Relaxed point defects in TaScW2C4 (P63mc)

Each is one defect in a periodic cell, named by the atoms that it adds and removes. Nearby atoms may have rearranged, and its site needn't be the most stable one. Unless it was free, the lattice is the bulk crystal's, which may come from another functional.

Cu in place of one Sc atom (C56CuSc13Ta14W28), relaxed in PBEsol:
112
Lattice="7.6142 -2.6376 0 -1.5228 7.9129 0 -16.7512 2.6376 21.3937" pbc="T T T"
Ta 4.571 -0.879 1.217
Ta 0.002 1.759 1.216
Ta 3.047 1.759 1.217
Ta -1.521 4.396 1.217
Ta 1.525 4.397 1.217
Ta 4.571 4.397 1.217
Ta 0.002 7.034 1.217
C -1.522 0.88 2.564
C 1.527 0.879 2.564
C 4.569 0.881 2.565
C 0.002 3.52 2.564
C 3.049 3.519 2.565
C -1.52 6.154 2.565
C 1.525 6.155 2.567
W 0.003 0.001 3.825
W 3.047 0.002 3.831
W -1.521 2.639 3.826
W 1.526 2.639 3.826
W -3.043 5.276 3.829
W 0.002 5.276 3.831
W 3.049 5.277 3.831
C 3.048 -1.758 5.202
C -1.517 0.881 5.193
C 1.523 0.883 5.193
C -3.047 3.518 5.198
C 0.002 3.514 5.193
C -4.564 6.159 5.197
C -1.518 6.152 5.198
W 0 0.009 6.613
W -4.563 2.639 6.626
W -1.514 2.638 6.614
W 1.52 2.634 6.613
W -3.043 5.277 6.619
W 0.001 5.28 6.626
W -4.568 7.912 6.626
C -4.566 0.881 7.844
C -1.482 0.904 7.825
C -6.129 3.541 7.826
C -3.04 3.513 7.842
C 0.003 3.472 7.827
C -4.573 6.156 7.842
C -1.518 6.162 7.842
Sc -1.495 -0.842 9.218
Sc -6.112 1.797 9.218
Sc -3 1.761 9.218
Sc -4.611 4.402 9.218
Sc -1.502 4.358 9.218
Sc -6.11 6.997 9.218
Cu -7.612 4.398 9.61
C -3.036 0.008 10.682
C -7.613 2.627 10.711
C -4.576 2.642 10.682
C -9.146 5.284 10.712
C -6.078 5.283 10.712
C -3.043 5.277 10.677
C -7.61 7.905 10.682
Ta -7.612 0.881 11.899
Ta -4.566 0.881 11.904
Ta -9.139 3.519 11.925
Ta -6.087 3.515 11.925
Ta -3.042 3.519 11.9
Ta -7.609 6.16 11.925
Ta -4.565 6.155 11.899
C -9.138 1.754 13.262
C -6.09 1.754 13.262
C -10.662 4.402 13.262
C -7.612 4.397 13.267
C -4.56 4.398 13.262
C -9.139 7.04 13.262
C -6.083 7.037 13.262
W -6.088 0.003 14.527
W -10.659 2.639 14.527
W -7.612 2.638 14.525
W -4.565 2.637 14.527
W -9.135 5.277 14.525
W -6.088 5.276 14.525
W -10.658 7.914 14.528
C -9.135 1.76 15.898
C -6.088 1.76 15.899
C -10.657 4.396 15.899
C -7.611 4.397 15.897
C -12.179 7.033 15.898
C -9.133 7.036 15.898
C -13.703 9.673 15.899
W -6.089 0.001 17.315
W -10.657 2.639 17.315
W -7.612 2.639 17.315
W -12.181 5.276 17.316
W -9.134 5.277 17.315
W -13.703 7.914 17.315
W -10.658 7.914 17.316
C -12.181 1.759 18.543
C -9.135 1.76 18.543
C -13.704 4.398 18.543
C -10.658 4.398 18.543
C -15.227 7.035 18.542
C -12.181 7.035 18.543
C -9.135 7.034 18.543
Sc -10.658 0.88 19.918
Sc -15.226 3.518 19.918
Sc -12.181 3.518 19.918
Sc -9.135 3.518 19.918
Sc -13.704 6.156 19.918
Sc -10.658 6.156 19.918
Sc -15.226 8.793 19.918
C -9.135 0.001 21.386
C -13.704 2.639 21.386
C -10.658 2.639 21.386
C -15.227 5.276 21.386
C -12.181 5.276 21.386
C -16.749 7.914 21.386
C -13.704 7.914 21.386

Cu in place of one Ta atom (C56CuSc14Ta13W28), relaxed in PBEsol:
112
Lattice="7.6142 -2.6376 0 -1.5228 7.9129 0 -16.7512 2.6376 21.3937" pbc="T T T"
C 3.036 0.004 0.006
C 4.571 2.639 0.012
C 0.006 5.264 0.006
C 3.057 5.286 0.006
Cu 0.002 1.759 0.938
Ta 4.611 -0.881 1.231
Ta 2.997 1.778 1.221
Ta -1.511 4.344 1.222
Ta 1.504 4.364 1.231
Ta 4.613 4.432 1.221
Ta -0.016 7.07 1.231
C -1.512 0.886 2.589
C 1.517 0.884 2.588
C 4.573 0.877 2.581
C 0.004 3.508 2.589
C 3.045 3.518 2.58
C -1.518 6.158 2.581
C 1.526 6.156 2.583
W 0.002 0.01 3.828
W 3.06 -0.003 3.843
W -1.511 2.635 3.828
W 1.519 2.633 3.828
W -3.042 5.276 3.832
W 0.002 5.287 3.843
W 3.041 5.269 3.843
C 3.049 -1.758 5.222
C -1.519 0.88 5.211
C 1.526 0.88 5.211
C -3.039 3.517 5.214
C 0.004 3.517 5.211
C -4.568 6.153 5.214
C -1.52 6.159 5.214
W 0.002 0.004 6.623
W -4.564 2.64 6.627
W -1.517 2.638 6.622
W 1.524 2.636 6.622
W -3.043 5.276 6.622
W 0.001 5.277 6.627
W -4.565 7.912 6.627
C -3.041 3.518 7.849
C -4.567 6.154 7.849
C -1.521 6.158 7.849
C -4.566 0.88 7.851
C -1.521 0.88 7.85
C -6.088 3.517 7.851
C 0.003 3.519 7.851
Sc -6.089 1.76 9.226
Sc -3.042 1.76 9.227
Sc -7.612 4.397 9.225
Sc -4.566 4.397 9.226
Sc -1.52 4.398 9.226
Sc -6.089 7.034 9.226
Sc -3.044 7.035 9.226
C -3.044 0.002 10.692
C -7.613 2.639 10.691
C -4.567 2.639 10.692
C -1.521 2.639 10.692
C -6.089 5.276 10.692
C -3.044 5.277 10.691
C -7.612 7.914 10.692
Ta -7.612 0.881 11.915
Ta -4.566 0.881 11.916
Ta -9.135 3.519 11.915
Ta -6.089 3.518 11.915
Ta -3.043 3.519 11.915
Ta -7.612 6.156 11.915
Ta -4.566 6.156 11.915
C -9.136 1.76 13.264
C -6.09 1.76 13.263
C -10.658 4.397 13.263
C -7.612 4.397 13.263
C -4.566 4.398 13.263
C -9.135 7.035 13.264
C -6.09 7.035 13.264
W -6.091 0.002 14.526
W -10.659 2.639 14.527
W -7.613 2.639 14.527
W -4.567 2.639 14.525
W -9.136 5.276 14.526
W -6.09 5.277 14.526
W -10.658 7.914 14.527
C -9.136 1.76 15.896
C -6.09 1.761 15.894
C -10.659 4.397 15.893
C -7.613 4.398 15.894
C -12.181 7.036 15.893
C -9.136 7.035 15.894
C -13.705 9.673 15.894
W -6.09 0.001 17.315
W -10.659 2.638 17.317
W -7.614 2.64 17.317
W -12.182 5.277 17.312
W -9.136 5.277 17.315
W -13.705 7.914 17.315
W -10.658 7.915 17.317
C -12.183 1.759 18.543
C -13.702 4.397 18.541
C -10.659 4.4 18.54
C -15.226 7.037 18.543
C -12.183 7.034 18.54
C -9.134 7.033 18.543
C -9.135 1.76 18.551
Sc -10.659 0.881 19.939
Sc -15.227 3.517 19.939
Sc -12.187 3.52 19.933
Sc -9.134 3.518 19.939
Sc -10.656 6.149 19.933
Sc -13.699 6.161 19.933
Sc -15.227 8.793 19.939
C -10.7 2.662 21.363
C -15.184 5.302 21.363
C -10.656 7.864 21.362

Cu in place of one W atom (C56CuSc14Ta14W27), relaxed in PBEsol:
112
Lattice="7.6142 -2.6376 0 -1.5228 7.9129 0 -16.7512 2.6376 21.3937" pbc="T T T"
C 0.002 0.001 0.005
C 3.048 -0.002 -0.002
C 6.096 0.002 -0.002
C 4.568 2.641 -0.001
Ta 4.571 -0.878 1.216
Ta 0.003 1.759 1.232
Ta 3.048 1.759 1.217
Ta -1.522 4.396 1.217
Ta 1.525 4.397 1.218
Ta 4.571 4.398 1.232
Ta 0.001 7.034 1.232
C -1.513 0.872 2.592
C 1.513 0.878 2.592
C 4.57 0.88 2.556
C 0.005 3.517 2.562
C 3.047 3.521 2.563
C -1.517 6.167 2.592
C 1.522 6.154 2.562
W 3.053 0.011 3.824
W -1.532 2.64 3.825
W 1.539 2.645 3.828
W -3.038 5.267 3.825
W -0.001 5.262 3.828
W 3.036 5.287 3.828
W 0.002 0.002 3.947
C -1.614 0.936 5.142
C 1.619 0.933 5.142
C -1.523 6.049 5.142
C 3.038 -1.748 5.212
C -3.043 3.519 5.184
C -0.001 3.507 5.211
C -4.555 6.16 5.211
W -1.541 2.641 6.617
W 1.543 2.635 6.623
W -4.555 2.656 6.616
W -3.035 5.26 6.616
W -0.011 5.263 6.623
W -4.571 7.933 6.623
Cu 0.002 0.002 6.804
C -4.57 0.883 7.842
C -1.561 0.902 7.815
C -6.05 3.544 7.816
C -3.043 3.519 7.848
C 0.003 3.515 7.842
C -1.519 6.11 7.815
C -4.563 6.158 7.842
Sc -6.088 1.758 9.21
Sc -7.611 4.399 9.211
Sc -6.089 7.035 9.24
Sc -3.046 7.035 9.211
Sc -3.053 1.763 9.254
Sc -4.558 4.404 9.254
Sc -1.518 4.388 9.254
C -3.043 0.001 10.685
C -7.612 2.639 10.667
C -4.566 2.637 10.682
C -1.519 2.64 10.682
C -6.09 5.276 10.685
C -3.045 5.278 10.682
C -7.612 7.915 10.685
Ta -7.611 0.884 11.915
Ta -4.564 0.88 11.926
Ta -9.131 3.516 11.915
Ta -6.092 3.517 11.915
Ta -3.043 3.518 11.933
Ta -7.611 6.157 11.927
Ta -4.566 6.155 11.927
C -9.134 1.761 13.261
C -6.09 1.76 13.261
C -10.655 4.396 13.264
C -7.611 4.396 13.261
C -4.569 4.396 13.264
C -9.135 7.037 13.264
C -6.089 7.035 13.264
W -6.089 0.002 14.521
W -10.657 2.638 14.522
W -7.612 2.638 14.519
W -4.566 2.638 14.523
W -9.134 5.276 14.524
W -6.09 5.275 14.521
W -10.658 7.913 14.524
C -9.135 1.758 15.899
C -6.088 1.759 15.899
C -10.657 4.397 15.9
C -7.611 4.397 15.899
C -12.18 7.034 15.9
C -9.135 7.034 15.9
C -13.703 9.672 15.899
W -6.089 0 17.315
W -10.658 2.638 17.315
W -7.612 2.638 17.314
W -12.18 5.276 17.315
W -9.135 5.276 17.316
W -13.703 7.914 17.315
W -10.657 7.914 17.316
C -12.18 1.759 18.543
C -9.134 1.76 18.544
C -13.704 4.397 18.543
C -10.658 4.398 18.544
C -15.226 7.034 18.543
C -12.18 7.035 18.544
C -9.135 7.034 18.545
Sc -10.656 0.88 19.922
Sc -15.227 3.517 19.922
Sc -12.181 3.518 19.917
Sc -9.135 3.518 19.92
Sc -13.704 6.155 19.92
Sc -10.658 6.157 19.922
Sc -15.226 8.793 19.92
C -15.228 5.274 21.391
C -16.751 7.917 21.391
C -13.7 7.914 21.391

Cu in place of one C atom (C55CuSc14Ta14W28), relaxed in PBEsol:
112
Lattice="7.6142 -2.6376 0 -1.5228 7.9129 0 -16.7512 2.6376 21.3937" pbc="T T T"
Ta 4.573 -0.88 1.209
Ta 0.011 1.754 1.23
Ta 3.036 1.751 1.23
Ta -1.523 4.396 1.21
Ta 1.521 4.4 1.209
Ta 4.566 4.392 1.209
Ta -0.002 7.045 1.229
C -1.544 0.892 2.543
C 3.067 3.529 2.543
C 1.522 6.129 2.543
C 1.523 0.879 2.631
C 4.597 0.882 2.551
C -0.017 3.541 2.551
C -1.535 6.128 2.551
W 3.134 -0.056 3.775
W -0.092 -0.048 3.776
W -1.508 2.643 3.82
W 1.527 2.742 3.776
W -3.049 5.261 3.819
W -0.012 5.285 3.82
W 3.046 5.275 3.813
C 3.072 -1.774 5.206
C -1.549 0.865 5.205
C -3.007 3.492 5.207
C 0.003 3.563 5.207
C -1.564 6.134 5.207
C -4.568 6.185 5.205
Cu 1.524 0.879 5.328
W -1.505 2.646 6.62
W -3.047 5.256 6.62
W -0.016 5.288 6.62
W -4.568 7.913 6.623
W -0.175 -0.093 6.684
W -4.4 2.534 6.685
W -6.086 5.474 6.685
C -6.091 3.517 7.528
C -4.561 0.862 7.889
C -1.541 0.881 7.889
C -3.008 3.509 7.878
C -0.012 3.554 7.878
C -1.549 6.126 7.878
C -4.557 6.169 7.889
Sc -6.096 1.751 9.226
Sc -7.618 4.404 9.226
Sc -4.559 4.396 9.226
Sc -3.043 1.754 9.262
Sc -1.523 4.396 9.257
Sc -6.089 7.038 9.263
Sc -3.05 7.034 9.262
C -3.046 0 10.709
C -7.609 2.642 10.685
C -4.575 2.639 10.685
C -9.128 5.271 10.688
C -6.09 5.268 10.685
C -3.053 5.27 10.689
C -7.615 7.922 10.689
Ta -7.616 0.879 11.923
Ta -4.569 0.881 11.924
Ta -9.135 3.517 11.924
Ta -6.091 3.517 11.905
Ta -3.044 3.515 11.923
Ta -7.613 6.157 11.923
Ta -4.569 6.154 11.924
C -9.137 1.757 13.266
C -6.093 1.761 13.264
C -10.659 4.397 13.266
C -7.612 4.397 13.264
C -4.569 4.393 13.264
C -9.137 7.033 13.263
C -6.092 7.034 13.266
W -6.092 0 14.527
W -10.66 2.638 14.522
W -7.613 2.638 14.526
W -4.569 2.639 14.526
W -9.137 5.276 14.527
W -6.092 5.274 14.526
W -10.66 7.912 14.527
C -9.136 1.758 15.896
C -6.091 1.758 15.897
C -10.66 4.397 15.897
C -7.614 4.396 15.896
C -12.183 7.033 15.896
C -9.137 7.034 15.898
C -13.706 9.671 15.896
W -6.091 -0.001 17.313
W -10.659 2.638 17.312
W -7.614 2.638 17.313
W -12.183 5.274 17.313
W -9.138 5.275 17.313
W -13.705 7.912 17.313
W -10.66 7.913 17.313
C -12.182 1.759 18.538
C -9.137 1.76 18.54
C -13.706 4.395 18.541
C -10.66 4.396 18.54
C -15.229 7.034 18.538
C -12.182 7.033 18.538
C -9.138 7.034 18.54
Sc -10.659 0.879 19.919
Sc -15.229 3.517 19.918
Sc -12.183 3.516 19.92
Sc -9.136 3.517 19.92
Sc -13.706 6.153 19.919
Sc -10.66 6.155 19.92
Sc -15.229 8.794 19.919
C -9.133 0.004 21.382
C -13.711 2.64 21.382
C -10.654 2.632 21.38
C -15.228 5.27 21.382
C -12.191 5.272 21.38
C -16.749 7.922 21.379
C -13.706 7.913 21.37
